Relaxed point defects in Zn3MgS3Te (R3m)

Each is one defect in a periodic cell, named by the atoms that it adds and removes. Nearby atoms may have rearranged, and its site needn't be the most stable one. Unless it was free, the lattice is the bulk crystal's, which may come from another functional.

One S vacancy (Mg7S20Te7Zn21, charge +2), relaxed in r2SCAN:
55
Lattice="-9.9806 3.4574 0 -1.9961 10.3722 0 -1.9961 -1.1525 -13.0771" pbc="T T T"
Zn -11.967 2.316 -13.058
Zn -3.972 2.278 -13.057
Zn -5.974 5.737 -13.055
Zn -11.954 9.22 -13.059
Zn -7.992 9.252 -13.06
S -7.983 2.28 -10.763
S -3.991 2.297 -10.739
S -5.993 5.748 -10.706
S -9.986 5.764 -10.738
S -11.99 9.229 -10.743
S -7.976 9.216 -10.709
S -3.967 9.229 -10.74
Zn -7.979 6.909 -10.636
Zn -3.938 -0.002 -10.111
Zn -9.938 3.429 -10.112
Zn -6.002 3.405 -10.116
Zn -11.997 6.946 -10.12
Zn -3.979 6.951 -10.111
Zn -10.01 10.357 -10.113
S -5.953 3.384 -7.751
S -2.053 3.478 -7.755
S -5.933 10.423 -7.752
S -10.019 3.429 -7.749
S -3.955 6.887 -7.746
S -9.973 10.431 -7.749
Zn -5.928 1.107 -6.98
Zn -1.972 1.216 -6.986
Zn -4.042 4.589 -6.973
Zn -11.977 11.517 -7.024
Zn -7.977 3.948 -6.865
Zn -10.539 8.408 -6.862
Zn -5.413 8.395 -6.845
S -2.005 1.134 -4.681
S -7.985 4.604 -4.706
S -3.978 4.612 -4.672
S -9.992 8.082 -4.697
S -5.983 8.075 -4.685
S -11.985 11.528 -4.692
S -8 11.543 -4.678
Mg -3.994 2.303 -3.87
Mg -10.005 5.757 -3.904
Mg -5.971 5.752 -3.885
Mg -7.986 9.252 -3.883
Mg -8.001 2.295 -3.814
Mg -2.009 5.785 -3.807
Mg -3.977 9.221 -3.792
Te -3.985 2.313 -1.09
Te -9.986 5.746 -1.123
Te -5.989 5.768 -1.093
Te -7.977 9.216 -1.087
Te -9.984 12.675 -1.06
Te -1.984 5.749 -1.047
Te -3.999 9.217 -1.022
Zn -5.98 3.462 -0.01
Zn -8.006 6.897 -0.017

One S vacancy (Mg7S20Te7Zn21, charge -2), loosely relaxed in r2SCAN:
55
Lattice="-9.9806 3.4574 0 -1.9961 10.3722 0 -1.9961 -1.1525 -13.0771" pbc="T T T"
Zn -3.896 2.318 -13.047
Zn -5.936 5.804 -13.047
Zn -7.905 9.22 -13.044
Zn -11.934 9.319 -13.048
Zn -11.554 2.541 -12.276
S -7.913 2.277 -10.792
S -3.928 2.262 -10.757
S -10.046 5.84 -10.787
S -12.095 9.341 -10.753
S -6.105 5.641 -10.742
S -8.105 9.179 -10.735
Zn -10.144 3.354 -10.437
Zn -12.043 7.029 -10.153
Zn -5.902 3.343 -10.125
Zn -8.067 6.876 -10.124
Zn -10.078 10.371 -10.127
Zn -4.597 7.367 -9.988
Zn -5.824 9.458 -9.97
S -10.032 3.43 -7.914
S -5.996 3.433 -7.739
S -1.994 3.443 -7.744
S -7.991 6.908 -7.729
S -4.02 6.894 -7.676
S -6.007 10.335 -7.716
S -10.011 10.379 -7.732
Zn -5.995 1.131 -7.074
Zn -1.989 1.108 -7.088
Zn -8.031 4.572 -7.137
Zn -3.987 4.584 -7.066
Zn -9.993 8.065 -7.068
Zn -12.012 11.555 -7.074
Zn -5.97 8.066 -6.95
S -7.997 4.601 -4.756
S -1.971 1.119 -4.701
S -3.99 4.598 -4.701
S -9.982 8.063 -4.702
S -7.989 11.53 -4.707
S -11.987 11.552 -4.691
S -5.944 8.087 -4.589
Mg -7.979 2.315 -3.856
Mg -3.971 2.285 -3.91
Mg -6.001 5.743 -3.898
Mg -9.972 5.757 -3.856
Mg -1.995 5.778 -3.895
Mg -7.988 9.229 -3.895
Mg -3.939 9.244 -3.672
Te -3.915 2.317 -1.13
Te -9.916 5.713 -1.081
Te -5.95 5.819 -1.113
Te -1.94 5.782 -1.109
Te -7.943 9.296 -1.125
Te -9.989 12.776 -1.083
Te -3.733 9.357 -0.797
Zn -5.915 3.463 -0.03
Zn -7.98 6.989 -0.022

One S vacancy (Mg7S20Te7Zn21, charge +1, atomic moments summing to 0.4 μB), loosely relaxed in r2SCAN:
55
Lattice="-9.9806 3.4574 0 -1.9961 10.3722 0 -1.9961 -1.1525 -13.0771" pbc="T T T"
Zn -7.972 2.305 -13.069
Zn -3.974 2.28 -13.067
Zn -9.975 5.761 -13.053
Zn -5.993 5.759 -13.053
Zn -11.948 9.217 -13.068
Zn -3.991 9.218 -13.063
Zn -7.981 9.202 -13.04
S -3.988 2.302 -10.751
S -11.968 9.219 -10.751
S -7.987 2.303 -10.749
S -9.964 5.767 -10.722
S -5.991 5.755 -10.725
S -7.978 9.19 -10.709
S -3.989 9.214 -10.745
Zn -3.981 -0.002 -10.112
Zn -5.984 3.445 -10.113
Zn -9.972 3.454 -10.101
Zn -11.969 6.915 -10.119
Zn -3.984 6.913 -10.117
Zn -9.974 10.367 -10.115
Zn -7.967 6.893 -9.979
S -5.965 3.414 -7.751
S -2.037 3.47 -7.754
S -3.956 6.888 -7.751
S -9.981 10.419 -7.752
S -5.96 10.42 -7.753
S -10.02 3.431 -7.742
Zn -5.96 1.133 -7.007
Zn -1.979 1.194 -7.007
Zn -7.986 4.256 -6.997
Zn -4.029 4.594 -7.011
Zn -5.618 8.28 -6.958
Zn -11.98 11.519 -7.021
Zn -10.36 8.301 -6.948
S -2.002 1.144 -4.686
S -7.985 4.62 -4.733
S -3.983 4.606 -4.691
S -9.98 8.071 -4.711
S -5.992 8.066 -4.714
S -11.985 11.524 -4.687
S -7.991 11.538 -4.688
Mg -7.995 2.311 -3.862
Mg -3.993 2.303 -3.862
Mg -9.99 5.756 -3.898
Mg -5.977 5.753 -3.897
Mg -7.983 9.24 -3.895
Mg -2 5.77 -3.839
Mg -3.991 9.218 -3.838
Te -3.984 2.275 -1.071
Te -9.969 5.745 -1.105
Te -5.995 5.765 -1.097
Te -1.991 5.757 -1.055
Te -7.966 9.213 -1.103
Te -3.999 9.22 -1.066
Te -9.981 12.678 -1.081

One S vacancy (Mg7S20Te7Zn21, charge -1, atomic moments summing to 0.5 μB), loosely relaxed in r2SCAN:
55
Lattice="-9.9806 3.4574 0 -1.9961 10.3722 0 -1.9961 -1.1525 -13.0771" pbc="T T T"
Zn -11.972 9.285 -13.052
Zn -3.975 2.323 -13.046
Zn -11.791 2.421 -12.148
S -7.919 2.293 -10.787
S -3.962 2.26 -10.752
S -6.039 5.72 -10.758
S -10.018 5.853 -10.781
S -8.016 9.185 -10.763
S -12.077 9.345 -10.737
Zn -10.007 3.457 -10.343
Zn -5.909 3.401 -10.11
Zn -8.019 6.9 -10.09
Zn -12.063 6.984 -10.124
Zn -4.232 7.197 -10.141
Zn -5.7 9.664 -10.146
Zn -10.011 10.376 -10.093
S -10.004 3.443 -7.883
S -4.005 6.948 -7.758
S -5.958 10.313 -7.815
S -5.986 3.447 -7.742
S -1.999 3.451 -7.747
S -7.985 6.898 -7.714
S -9.98 10.358 -7.725
Zn -5.968 1.132 -7.084
Zn -1.982 1.113 -7.082
Zn -8.012 4.572 -7.075
Zn -3.989 4.618 -7.081
Zn -11.978 11.554 -7.063
Zn -9.986 8.036 -7.028
Zn -5.969 8.072 -7
S -1.983 1.128 -4.705
S -8.01 4.587 -4.697
S -4.001 4.624 -4.725
S -9.985 8.023 -4.663
S -11.976 11.542 -4.69
S -8.004 11.532 -4.709
S -5.959 8.086 -4.647
Mg -3.986 2.303 -3.938
Mg -6.007 5.758 -3.906
Mg -1.998 5.766 -3.904
Mg -7.992 9.224 -3.913
Mg -7.997 2.307 -3.785
Mg -9.989 5.722 -3.773
Mg -3.963 9.231 -3.743
Te -3.978 2.317 -1.151
Te -5.992 5.813 -1.118
Te -1.977 5.766 -1.114
Te -8 9.284 -1.132
Te -9.977 5.649 -0.928
Te -3.827 9.322 -0.901
Te -10.083 12.79 -0.93
Zn -5.953 3.472 -0.036
Zn -8.01 6.98 -0.026
Zn -3.979 6.951 -0.005
Zn -5.958 10.366 -0.012

One Te vacancy (Mg7S21Te6Zn21, charge +2), loosely relaxed in r2SCAN:
55
Lattice="-9.9806 3.4574 0 -1.9961 10.3722 0 -1.9961 -1.1525 -13.0771" pbc="T T T"
Zn -4.036 2.412 -13.036
Zn -10.026 5.685 -13.04
Zn -11.871 9.189 -13.05
Zn -11.697 2.489 -12.875
Zn -5.984 5.445 -12.872
Zn -8.248 9.387 -12.876
S -7.995 2.3 -10.779
S -11.948 9.219 -10.753
S -4.014 2.34 -10.74
S -10.002 5.742 -10.744
S -5.999 5.78 -10.672
S -7.964 9.216 -10.675
S -4.011 9.218 -10.669
Zn -11.975 6.918 -10.054
Zn -3.992 0.063 -10.025
Zn -6.014 3.43 -10.007
Zn -9.95 3.458 -10.007
Zn -8.038 6.893 -10.04
Zn -3.948 6.892 -10.046
Zn -9.986 10.396 -10.022
S -9.984 3.459 -7.689
S -6 3.457 -7.691
S -1.998 3.479 -7.727
S -8.011 6.905 -7.718
S -3.992 6.921 -7.716
S -9.97 10.37 -7.705
S -5.989 10.377 -7.7
Zn -1.995 1.199 -7.076
Zn -6.017 8.049 -7.084
Zn -11.948 11.507 -7.07
Zn -5.987 1.156 -7.023
Zn -7.982 4.612 -7.018
Zn -3.997 4.612 -7.041
Zn -9.986 8.068 -7.019
S -1.99 1.194 -4.707
S -7.977 4.623 -4.676
S -3.993 4.596 -4.696
S -9.983 8.069 -4.671
S -6.021 8.053 -4.715
S -11.948 11.5 -4.705
S -8.001 11.53 -4.681
Mg -3.991 9.223 -4.453
Mg -7.986 2.329 -3.934
Mg -4.013 2.296 -3.943
Mg -2.012 5.739 -3.935
Mg -9.959 5.768 -3.922
Mg -5.968 5.753 -3.937
Mg -7.995 9.239 -3.94
Te -3.94 2.267 -1.117
Te -10.093 5.737 -1.102
Te -5.966 5.803 -1.108
Te -1.994 5.883 -1.114
Te -7.865 9.144 -1.111
Te -10.067 12.649 -1.114
Zn -5.999 3.431 -0.032

One Te vacancy (Mg7S21Te6Zn21, charge -2), loosely relaxed in r2SCAN:
55
Lattice="-9.9806 3.4574 0 -1.9961 10.3722 0 -1.9961 -1.1525 -13.0771" pbc="T T T"
Zn -6.125 6.525 -13.024
Zn -7.413 8.672 -13.047
S -4.015 2.324 -10.758
S -11.961 9.248 -10.765
S -7.979 2.291 -10.746
S -9.984 5.745 -10.742
S -5.984 5.779 -10.682
S -7.953 9.186 -10.707
S -3.999 9.217 -10.747
Zn -3.933 -0.045 -10.075
Zn -10.047 3.408 -10.079
Zn -5.984 3.475 -10.059
Zn -11.975 6.936 -10.127
Zn -3.998 6.998 -10.058
Zn -9.93 10.348 -10.091
Zn -7.967 6.905 -10.016
S -11.952 6.956 -7.753
S -9.948 3.48 -7.714
S -5.97 3.475 -7.678
S -7.967 6.922 -7.652
S -3.967 6.928 -7.683
S -9.943 10.383 -7.724
S -5.973 10.39 -7.706
Zn -1.972 1.189 -7.073
Zn -5.955 1.162 -7.007
Zn -7.969 4.619 -6.966
Zn -3.96 4.629 -6.999
Zn -9.958 8.092 -7.004
Zn -5.942 8.095 -6.974
Zn -11.933 11.536 -7.032
S -1.971 1.229 -4.761
S -11.909 11.526 -4.722
S -7.963 11.541 -4.655
S -7.953 4.642 -4.618
S -3.958 4.615 -4.638
S -9.954 8.103 -4.646
S -5.9 8.117 -4.622
Mg -7.969 2.316 -3.791
Mg -3.951 2.294 -3.81
Mg -9.984 5.789 -3.801
Mg -5.945 5.802 -3.799
Mg -1.97 5.812 -3.797
Mg -7.931 9.234 -3.817
Mg -3.853 9.323 -3.79
Zn -3.109 9.786 -1.35
Te -3.985 1.995 -1.006
Te -10.16 5.626 -1.037
Te -5.854 5.798 -1.001
Te -2.142 6 -0.985
Te -7.867 9.144 -1.021
Te -10.22 12.792 -1.036
Zn -2.128 3.566 -0.059
Zn -9.901 10.432 -0.052
Zn -6.019 3.365 -0.028
Zn -8.073 6.736 -0.032

One Te vacancy (Mg7S21Te6Zn21, charge -1, atomic moments summing to 0.4 μB), loosely relaxed in r2SCAN:
55
Lattice="-9.9806 3.4574 0 -1.9961 10.3722 0 -1.9961 -1.1525 -13.0771" pbc="T T T"
Zn -8.045 2.25 -13.07
S -4.025 2.322 -10.764
S -9.992 5.735 -10.752
S -11.963 9.235 -10.76
S -7.943 9.178 -10.754
S -4.017 9.215 -10.811
S -7.995 2.295 -10.741
S -5.989 5.815 -10.742
Zn -3.936 -0.045 -10.073
Zn -10.066 3.406 -10.078
Zn -5.994 3.497 -10.089
Zn -11.981 6.917 -10.106
Zn -3.997 7.006 -10.062
Zn -9.933 10.344 -10.102
Zn -7.974 6.909 -10.024
S -9.963 3.468 -7.71
S -5.974 3.483 -7.714
S -11.949 6.927 -7.732
S -7.96 6.937 -7.665
S -3.969 6.928 -7.691
S -9.945 10.387 -7.73
S -5.972 10.387 -7.707
Zn -5.956 1.17 -7.019
Zn -1.975 1.159 -7.026
Zn -7.968 4.625 -7.008
Zn -3.961 4.621 -7.019
Zn -9.958 8.094 -7.01
Zn -5.93 8.101 -6.963
Zn -11.945 11.535 -7.021
S -1.966 1.187 -4.687
S -7.951 4.642 -4.651
S -3.957 4.616 -4.657
S -9.948 8.109 -4.651
S -11.935 11.543 -4.682
S -7.958 11.541 -4.666
S -5.883 8.126 -4.594
Mg -7.953 2.321 -3.837
Mg -3.96 2.307 -3.832
Mg -9.965 5.799 -3.842
Mg -5.946 5.796 -3.833
Mg -1.97 5.8 -3.825
Mg -7.93 9.237 -3.833
Mg -3.861 9.304 -3.717
Te -10.19 5.619 -1.065
Te -10.218 12.766 -1.058
Te -4.032 2.039 -1.021
Te -5.845 5.813 -1.021
Te -2.108 5.96 -1.009
Te -7.864 9.126 -1.023
Zn -2.966 9.858 -0.923
Zn -2.158 3.549 -0.04
Zn -8.071 6.713 -0.027
Zn -4.066 7.609 -0.003
Zn -5.466 9.91 -0.023
Zn -9.893 10.412 -0.028

One Mg vacancy (Mg6S21Te7Zn21, charge -2), loosely relaxed in r2SCAN:
55
Lattice="-9.9806 3.4574 0 -1.9961 10.3722 0 -1.9961 -1.1525 -13.0771" pbc="T T T"
Zn -7.984 2.304 -13.07
S -3.998 2.308 -10.75
S -9.987 5.766 -10.754
S -5.992 5.765 -10.753
S -11.979 9.225 -10.756
S -7.98 9.215 -10.761
S -4.004 9.217 -10.753
S -7.986 2.305 -10.741
Zn -9.989 3.455 -10.059
Zn -5.984 3.462 -10.055
Zn -11.976 6.919 -10.057
Zn -7.982 6.916 -10.06
Zn -9.972 10.367 -10.062
Zn -3.994 -0.005 -10.045
Zn -3.997 6.92 -10.049
S -9.988 3.462 -7.733
S -5.991 3.464 -7.713
S -1.993 3.464 -7.726
S -7.998 6.915 -7.728
S -3.992 6.92 -7.722
S -9.973 10.371 -7.728
S -5.999 10.372 -7.724
Zn -5.978 1.14 -7.006
Zn -8.006 4.613 -7.013
Zn -3.979 4.629 -7.015
Zn -9.98 8.073 -7.002
Zn -2.003 1.146 -6.916
Zn -5.985 8.065 -6.914
Zn -11.973 11.53 -6.913
S -1.995 1.122 -4.66
S -7.975 4.612 -4.68
S -4.002 4.601 -4.682
S -9.984 8.072 -4.668
S -5.959 8.088 -4.658
S -12.011 11.542 -4.657
S -7.995 11.538 -4.674
Mg -8.052 2.276 -3.916
Mg -3.934 2.269 -3.918
Mg -10.035 5.729 -3.927
Mg -5.986 5.835 -3.918
Mg -2.005 5.83 -3.924
Mg -7.925 9.195 -3.929
Te -3.983 9.216 -1.294
Te -4.001 2.28 -1.078
Te -9.976 5.742 -1.092
Te -5.968 5.763 -1.08
Te -2.007 5.766 -1.085
Te -7.975 9.232 -1.095
Te -9.999 12.695 -1.084
Zn -1.993 3.454 -0.01
Zn -7.982 6.917 -0.014
Zn -3.978 7.038 -0.015
Zn -5.87 10.298 -0.026
Zn -2.103 10.313 -0.016
Zn -9.968 10.377 -0.014

One Zn vacancy (Mg7S21Te7Zn20, charge -2), relaxed in r2SCAN:
55
Lattice="-9.9806 3.4574 0 -1.9961 10.3722 0 -1.9961 -1.1525 -13.0771" pbc="T T T"
Zn -3.986 2.316 -13.058
Zn -9.976 5.761 -13.058
Zn -11.955 9.214 -13.055
Zn -7.981 2.312 -13.042
Zn -5.99 5.77 -13.045
Zn -7.974 9.197 -13.045
Zn -3.998 9.226 -13.029
S -4.007 2.331 -10.756
S -9.997 5.74 -10.752
S -11.952 9.211 -10.754
S -7.987 2.3 -10.728
S -5.989 5.775 -10.738
S -7.976 9.218 -10.736
S -4.001 9.212 -10.726
Zn -11.973 6.906 -10.056
Zn -3.988 0.017 -9.966
Zn -10.001 3.444 -10.019
Zn -5.984 3.484 -10.026
Zn -7.999 6.907 -9.972
Zn -3.963 6.897 -9.969
Zn -9.962 10.357 -10.022
S -10.013 3.415 -7.697
S -6.016 3.512 -7.7
S -1.987 3.458 -7.728
S -8.066 6.868 -7.708
S -3.918 6.869 -7.704
S -9.93 10.375 -7.698
S -5.993 10.472 -7.706
Zn -5.911 1.199 -7.07
Zn -2.052 1.154 -7.066
Zn -8.055 4.658 -7.064
Zn -3.957 4.658 -7.075
Zn -9.948 8.022 -7.073
Zn -11.983 11.437 -7.065
S -1.98 1.161 -4.683
S -7.988 4.603 -4.68
S -3.993 4.587 -4.689
S -9.998 8.081 -4.687
S -5.981 8.066 -4.668
S -11.965 11.529 -4.681
S -7.993 11.537 -4.684
Mg -5.985 5.824 -3.957
Mg -7.926 9.19 -3.972
Mg -4.043 9.19 -3.953
Mg -7.984 2.309 -3.891
Mg -3.989 2.289 -3.907
Mg -9.971 5.777 -3.914
Mg -2.013 5.768 -3.914
Te -3.993 2.294 -1.081
Te -9.982 5.761 -1.099
Te -5.988 5.753 -1.096
Te -1.998 5.774 -1.096
Te -7.989 9.215 -1.113
Te -3.974 9.222 -1.097
Te -9.991 12.684 -1.072

One interstitial S atom (Mg7S22Te7Zn21, charge -2), relaxed in r2SCAN:
57
Lattice="-9.9806 3.4574 0 -1.9961 10.3722 0 -1.9961 -1.1525 -13.0771" pbc="T T T"
Zn -9.955 5.78 -13.066
Zn -6.011 5.855 -13.071
Zn -11.963 9.231 -13.06
Zn -7.98 2.31 -13.048
Zn -4.006 2.307 -13.044
Zn -4.078 9.172 -12.915
S -9.952 5.807 -10.769
S -6.022 5.77 -10.762
S -11.977 9.198 -10.763
S -8.005 9.239 -10.796
S -7.968 2.288 -10.744
S -4.003 2.343 -10.742
S -4.008 9.214 -10.595
Zn -11.955 6.903 -10.062
Zn -7.972 6.963 -10.063
Zn -10.002 10.358 -10.062
Zn -9.915 3.513 -9.962
Zn -5.994 3.476 -10.009
Zn -4.064 0.041 -9.942
Zn -3.999 6.836 -9.943
S -9.445 3.801 -7.765
S -6.013 3.471 -7.681
S -4.026 6.256 -7.748
S -11.816 6.722 -7.732
S -7.888 7.163 -7.73
S -10.215 10.325 -7.724
S -6.495 10.728 -7.74
S -3.957 9.189 -7.102
Zn -6.416 1.265 -7.026
Zn -3.869 4.145 -7.029
Zn -7.687 4.957 -7.017
Zn -9.98 8.056 -7.032
Zn -1.512 1.074 -6.94
Zn -6.141 8.541 -6.947
Zn -12.295 11.05 -6.921
S -3.984 4.505 -4.663
S -9.983 8.035 -4.672
S -8.078 11.56 -4.653
S -1.905 1.259 -4.579
S -7.927 4.652 -4.648
S -6.124 8.08 -4.577
Mg -3.973 9.204 -4.606
S -11.908 11.354 -4.573
Mg -4.011 2.224 -3.894
Mg -8.041 2.344 -3.856
Mg -5.924 5.77 -3.905
Mg -8.068 9.275 -3.864
Mg -2.012 5.627 -3.82
Mg -9.888 5.778 -3.78
Te -3.963 9.237 -1.222
Te -4.006 2.297 -1.091
Te -5.976 5.762 -1.1
Te -7.991 9.234 -1.095
Te -9.972 5.733 -0.989
Te -2.016 5.761 -1.045
Te -10.023 12.72 -1.031
Zn -5.916 10.335 -0.032

One interstitial Te atom (Mg7S21Te8Zn21, charge -2), loosely relaxed in r2SCAN:
57
Lattice="-9.9806 3.4574 0 -1.9961 10.3722 0 -1.9961 -1.1525 -13.0771" pbc="T T T"
Zn -4.141 2.319 -13.054
Zn -5.971 5.774 -13.05
Zn -4.048 9.122 -13.05
Zn -8.21 8.8 -12.8
Te -9.458 6.741 -11.375
S -8.03 2.347 -10.786
S -4.183 2.692 -10.812
S -4.005 8.821 -10.806
S -11.817 9.349 -10.831
S -5.893 5.806 -10.731
S -7.646 9.613 -10.618
Zn -6.139 3.58 -10.076
Zn -3.845 6.705 -10.075
Zn -11.925 7.069 -10.119
Zn -9.804 10.449 -10.069
Zn -3.679 0.393 -10.034
Zn -10.09 3.042 -9.981
S -11.536 4.782 -9.879
Zn -7.472 7.325 -9.916
S -5.915 3.53 -7.729
S -7.864 6.95 -7.66
S -3.904 6.936 -7.704
S -11.927 7.135 -7.711
S -9.866 10.401 -7.716
S -9.755 3.294 -7.609
S -5.947 10.402 -7.647
Zn -1.825 1.213 -7.458
Zn -5.884 1.229 -7.089
Zn -9.907 8.106 -7.086
Zn -7.883 4.6 -7.015
Zn -3.918 4.678 -7.007
Zn -5.862 8.127 -7.036
Zn -11.856 11.446 -6.946
S -1.932 1.183 -4.818
S -7.93 11.654 -4.768
S -3.926 4.591 -4.674
S -7.947 4.665 -4.668
S -9.945 8.059 -4.747
S -5.883 8.087 -4.709
S -11.93 11.509 -4.614
Mg -7.937 9.3 -4.241
Mg -5.907 5.776 -3.957
Mg -7.936 2.346 -3.921
Mg -3.888 2.277 -3.85
Mg -1.932 5.747 -3.88
Mg -9.989 5.765 -3.883
Mg -3.935 9.31 -3.904
Te -8.059 9.322 -1.569
Te -5.879 5.676 -1.218
Te -10.027 12.695 -1.162
Te -10.094 5.711 -1.067
Te -1.989 5.762 -1.109
Te -4.1 9.211 -1.094
Te -4.032 2.108 -1.029
Zn -7.963 6.951 -0.594
Zn -9.9 10.357 -0.076
Zn -5.99 3.405 -0.04

One interstitial Te atom (Mg7S21Te8Zn21, charge -1, atomic moments summing to 0.7 μB), loosely relaxed in r2SCAN:
57
Lattice="-9.9806 3.4574 0 -1.9961 10.3722 0 -1.9961 -1.1525 -13.0771" pbc="T T T"
Zn -3.99 2.398 -13.062
Zn -7.912 9.28 -13.071
Te -9.737 6.424 -11.075
S -4.073 8.854 -10.872
S -8.038 2.301 -10.802
S -4.192 2.566 -10.801
S -5.952 5.766 -10.768
S -11.913 9.362 -10.787
S -7.761 9.483 -10.773
Zn -3.708 0.233 -10.088
Zn -6.148 3.532 -10.073
Zn -3.956 6.743 -10.06
Zn -9.861 10.393 -10.091
Zn -12.155 7.11 -10.005
Zn -7.589 7.242 -9.991
Zn -10.099 2.947 -9.925
S -11.511 4.72 -9.745
S -5.909 3.5 -7.737
S -7.879 6.918 -7.699
S -3.947 6.96 -7.71
S -11.958 7.148 -7.655
S -9.856 10.355 -7.749
S -5.98 10.373 -7.734
S -9.738 3.227 -7.582
Zn -1.839 1.179 -7.352
Zn -5.904 1.189 -7.094
Zn -9.887 8.086 -7.069
Zn -7.881 4.569 -7.04
Zn -3.958 4.71 -7.007
Zn -5.926 8.121 -7.03
Zn -11.841 11.382 -6.953
S -1.912 1.174 -4.871
S -7.922 11.594 -4.762
S -3.94 4.62 -4.678
S -7.927 4.653 -4.69
S -9.901 8.072 -4.707
S -5.909 8.101 -4.697
S -11.904 11.468 -4.627
Mg -7.922 2.335 -3.96
Mg -3.887 2.291 -3.975
Mg -7.918 9.29 -4.033
Mg -3.906 9.278 -3.994
Mg -1.924 5.719 -3.877
Mg -9.959 5.761 -3.933
Mg -5.919 5.791 -3.946
Te -7.923 9.392 -1.293
Te -3.937 2.346 -1.154
Te -5.874 5.769 -1.19
Te -3.983 9.256 -1.188
Te -9.943 12.73 -1.18
Te -10.021 5.763 -1.118
Te -1.931 5.836 -1.096
Zn -7.93 6.994 -0.448
Zn -5.965 3.481 -0.043
Zn -3.949 6.99 -0.001
Zn -9.894 10.436 -0.009
Zn -11.943 13.791 -0.043

One interstitial Mg atom (Mg8S21Te7Zn21, charge +2), loosely relaxed in r2SCAN:
57
Lattice="-9.9806 3.4574 0 -1.9961 10.3722 0 -1.9961 -1.1525 -13.0771" pbc="T T T"
Zn -10.04 5.744 -13.053
Zn -7.977 2.07 -12.951
Zn -4.011 2.287 -13.003
Zn -5.99 5.73 -13.041
Zn -7.981 9.233 -13.041
Zn -11.815 2.437 -12.93
Zn -12.216 9.293 -12.934
S -9.994 5.758 -10.753
S -8.003 2.294 -10.704
S -4.017 2.288 -10.718
S -6.015 5.758 -10.744
S -12.014 9.211 -10.688
S -8.011 9.205 -10.746
S -4.015 9.212 -10.682
Zn -4.03 -0.009 -10.055
Zn -9.994 3.463 -10.05
Zn -5.991 3.456 -10.061
Zn -11.993 6.883 -10.066
Zn -8.004 6.909 -10.063
Zn -9.994 10.359 -10.053
Zn -4.028 6.9 -10.025
S -2.004 3.438 -7.745
S -9.999 3.454 -7.729
S -6.001 3.468 -7.734
S -8 6.911 -7.717
S -4.023 6.916 -7.684
S -9.99 10.359 -7.73
S -6.021 10.359 -7.708
Zn -6.01 8.065 -7.162
Zn -6.018 1.172 -7.078
Zn -2.001 1.151 -7.077
Zn -8.001 4.591 -7.08
Zn -3.991 4.583 -7.081
Zn -10.011 8.059 -7.074
Zn -11.966 11.523 -7.078
S -2.003 1.173 -4.73
S -8.035 4.588 -4.73
S -3.974 4.582 -4.736
S -10.022 8.046 -4.729
S -11.95 11.492 -4.728
S -7.997 11.571 -4.728
S -6.003 8.064 -4.528
Mg -6 5.61 -4.022
Mg -8.125 9.299 -4.019
Mg -3.871 9.28 -4.007
Mg -7.999 2.305 -3.927
Mg -3.993 2.296 -3.928
Mg -2.011 5.749 -3.926
Mg -9.996 5.763 -3.926
Mg -6.017 8.062 -2.064
Te -3.979 2.285 -1.111
Te -6.025 5.605 -1.086
Te -2.044 5.719 -1.108
Te -10.028 5.77 -1.116
Te -8.13 9.296 -1.081
Te -3.878 9.27 -1.077
Te -10.015 12.665 -1.089

One interstitial Zn atom (Mg7S21Te7Zn22, charge +2), relaxed in r2SCAN:
57
Lattice="-9.9806 3.4574 0 -1.9961 10.3722 0 -1.9961 -1.1525 -13.0771" pbc="T T T"
Zn -7.979 2.088 -12.951
Zn -4.013 2.287 -13.011
Zn -10.043 5.726 -13.046
Zn -5.966 5.717 -13.037
Zn -7.99 9.249 -13.042
Zn -11.838 2.419 -12.929
Zn -12.194 9.309 -12.943
S -8.005 2.3 -10.705
S -4.017 2.288 -10.724
S -9.996 5.758 -10.749
S -6.013 5.758 -10.741
S -12.006 9.21 -10.696
S -8.013 9.205 -10.747
S -4.021 9.206 -10.68
Zn -4.033 -0.008 -10.051
Zn -5.989 3.456 -10.061
Zn -11.993 6.881 -10.062
Zn -8.005 6.908 -10.062
Zn -9.998 3.464 -10.048
Zn -4.024 6.896 -10.02
Zn -9.991 10.362 -10.05
S -2.006 3.439 -7.74
S -9.997 3.455 -7.728
S -6.001 3.464 -7.735
S -7.997 6.911 -7.717
S -4.023 6.913 -7.682
S -9.993 10.362 -7.728
S -6.02 10.36 -7.705
Zn -6.008 8.066 -7.171
Zn -6.02 1.168 -7.071
Zn -1.999 1.15 -7.069
Zn -7.997 4.591 -7.072
Zn -3.994 4.581 -7.071
Zn -10.008 8.061 -7.074
Zn -11.97 11.526 -7.07
S -2.008 1.167 -4.724
S -8.025 4.593 -4.724
S -3.98 4.589 -4.728
S -10.015 8.045 -4.73
S -11.959 11.5 -4.722
S -8.001 11.555 -4.723
S -6.001 8.065 -4.517
Mg -5.999 5.64 -4.003
Mg -8.102 9.277 -4.002
Mg -3.897 9.268 -3.987
Mg -7.999 2.305 -3.936
Mg -4 2.298 -3.943
Mg -9.997 5.759 -3.933
Mg -2.006 5.751 -3.94
Zn -6.021 8.066 -2.068
Te -3.995 2.302 -1.122
Te -6.016 5.645 -1.114
Te -2.014 5.721 -1.12
Te -10.032 5.757 -1.115
Te -3.916 9.246 -1.096
Te -8.104 9.264 -1.107
Te -10.013 12.683 -1.094
